Relaxed surfaces of SnSe (Fm-3m)

Miller indices refer to the conventional cell with roughly a = 6.0 Å. A slab's termination, or an adsorbate's site, needn't be the most stable one. Unless it was free, the lattice is the bulk crystal's, which may come from another functional.

A (100) slab (5 Se and 5 Sn atoms), relaxed in r2SCAN:
10
Lattice="4.2545 0 0 0 4.2545 0 0 0 26.3134" pbc="T T F"
Sn 0 0 7.242
Se 2.127 2.127 7.244
Se 0 0 10.043
Sn 2.127 2.127 10.046
Sn 0 0 13.157
Se 2.127 2.127 13.157
Se 0 0 16.27
Sn 2.127 2.127 16.267
Sn 0 0 19.071
Se 2.127 2.127 19.07

A (110) slab (14 Se and 14 Sn atoms), relaxed in r2SCAN:
28
Lattice="6.0167 0 0 0 8.5089 0 0 0 29.1706" pbc="T T F"
Sn 0 8.181 7.035
Se 3.008 8.254 6.998
Se 0 1.714 8.741
Sn 3.008 1.71 8.841
Sn 3.008 6.283 8.967
Se 0 6.309 9.126
Se 3.008 8.279 10.876
Sn 0 8.377 10.968
Sn 0 4.197 11.402
Se 3.008 4.209 11.518
Se 0 6.2 13.193
Sn 3.008 6.197 13.355
Sn 3.008 2.161 13.592
Se 0 2.204 13.687
Se 3.008 4.177 15.484
Sn 0 4.221 15.579
Sn 0 0.185 15.816
Se 3.008 0.182 15.978
Se 0 2.173 17.653
Sn 3.008 2.185 17.768
Sn 3.008 6.514 18.202
Se 0 6.612 18.295
Se 3.008 0.073 20.045
Sn 0 0.099 20.203
Sn 0 4.672 20.329
Se 3.008 4.667 20.43
Sn 3.008 6.709 22.136
Se 0 6.637 22.172

A (311) slab (18 Se and 18 Sn atoms), relaxed in r2SCAN:
36
Lattice="7.3689 0 0 2.4563 8.1467 0 0 0 30.6069" pbc="T T F"
Sn 0.043 0.008 7.436
Se 2.267 1.408 8.071
Se 3.561 5.739 8.054
Sn 5.976 7.12 8.766
Sn 5.208 2.96 8.958
Se 6.183 0.437 9.897
Se 7.431 4.36 9.865
Sn 1.335 1.908 10.622
Sn 2.657 5.87 10.62
Se 3.882 3.316 11.318
Se 5.095 7.307 11.378
Sn 6.232 4.821 12.406
Sn 5 0.74 12.66
Se 7.294 2.201 13.616
Se 8.535 6.348 13.633
Sn 2.505 3.747 14.487
Sn 3.661 7.76 14.464
Se 3.684 1.111 15.303
Se 4.913 5.184 15.303
Sn 6.165 2.608 16.143
Sn 7.32 6.622 16.12
Se 0.075 0.02 16.991
Se 1.29 4.02 16.974
Sn 2.369 1.482 17.947
Sn 3.593 5.548 18.201
Se 4.73 3.062 19.229
Se 5.943 7.052 19.288
Sn 6.034 0.314 19.985
Sn 7.169 4.499 19.987
Se 1.186 1.785 20.71
Se 2.394 6.008 20.742
Sn 4.618 7.409 21.649
Sn 3.849 3.248 21.841
Se 5.102 0.813 22.536
Se 6.264 4.63 22.553
Sn 7.326 2.214 23.171
